Relaxed structures: Fm-3m NbN(100) on I-4 BAsO4(100)

6 cells of NbN(100) on 2 of BAsO4(100), with [001] along [010]; the film is strained by +3.0% and +1.0% in the plane and −0.4% along its normal. The learned potential PET-MAD placed the film on the substrate, for up to three pairs of terminations. DFT then relaxed up to 6 Å on each side of the interface, with the rest of the substrate held and the rest of the film rigid, and the same atoms of each slab alone.

The strained slab of Fm-3m NbN(100) alone (36 N and 36 Nb atoms), relaxed in r2SCAN+rVV10:
72
Lattice="4.4472 0 0 0 13.6092 0 0 0 25.6" pbc="T T F"
N 1.488 0.851 7.208
N 3.711 3.169 7.207
N 1.488 5.387 7.208
N 3.714 7.706 7.208
N 1.49 9.925 7.209
N 3.713 12.244 7.206
Nb 3.711 0.956 7.491
Nb 1.489 3.062 7.491
Nb 3.714 5.494 7.491
Nb 1.489 7.598 7.491
Nb 3.712 10.033 7.491
Nb 1.492 12.137 7.491
N 3.706 0.707 9.523
Nb 1.484 1.028 9.48
Nb 3.701 2.994 9.479
N 1.476 3.315 9.521
N 3.697 5.244 9.523
Nb 1.474 5.564 9.48
Nb 3.718 7.531 9.48
N 1.493 7.852 9.521
N 3.716 9.78 9.523
Nb 1.494 10.101 9.482
Nb 3.7 12.067 9.478
N 1.475 12.388 9.521
N 1.468 0.735 11.665
Nb 3.692 1.031 11.693
Nb 1.473 2.992 11.69
N 3.696 3.288 11.664
N 1.474 5.271 11.665
Nb 3.697 5.567 11.693
Nb 1.465 7.528 11.689
N 3.689 7.824 11.664
N 1.464 9.807 11.665
Nb 3.687 10.104 11.694
Nb 1.475 12.065 11.69
N 3.698 12.36 11.664
Nb 1.464 0.866 13.838
N 3.688 0.866 13.838
N 1.464 3.134 13.838
Nb 3.688 3.134 13.838
Nb 1.464 5.402 13.838
N 3.688 5.402 13.838
N 1.464 7.67 13.838
Nb 3.688 7.67 13.838
Nb 1.464 9.939 13.838
N 3.688 9.939 13.838
N 1.464 12.207 13.838
Nb 3.688 12.207 13.838
N 1.469 0.881 15.991
N 3.693 3.149 15.991
N 1.469 5.417 15.991
N 3.693 7.685 15.991
N 1.469 9.953 15.991
N 3.693 12.222 15.991
Nb 3.694 0.88 16.152
Nb 1.471 3.148 16.152
Nb 3.694 5.416 16.152
Nb 1.471 7.684 16.152
Nb 3.694 9.953 16.152
Nb 1.471 12.221 16.152
Nb 1.47 0.871 18.071
Nb 3.694 3.139 18.071
Nb 1.47 5.408 18.071
Nb 3.694 7.676 18.071
Nb 1.47 9.944 18.071
Nb 3.694 12.212 18.071
N 3.696 0.873 18.338
N 1.472 3.141 18.338
N 3.696 5.409 18.338
N 1.472 7.678 18.338
N 3.696 9.946 18.338
N 1.472 12.214 18.338
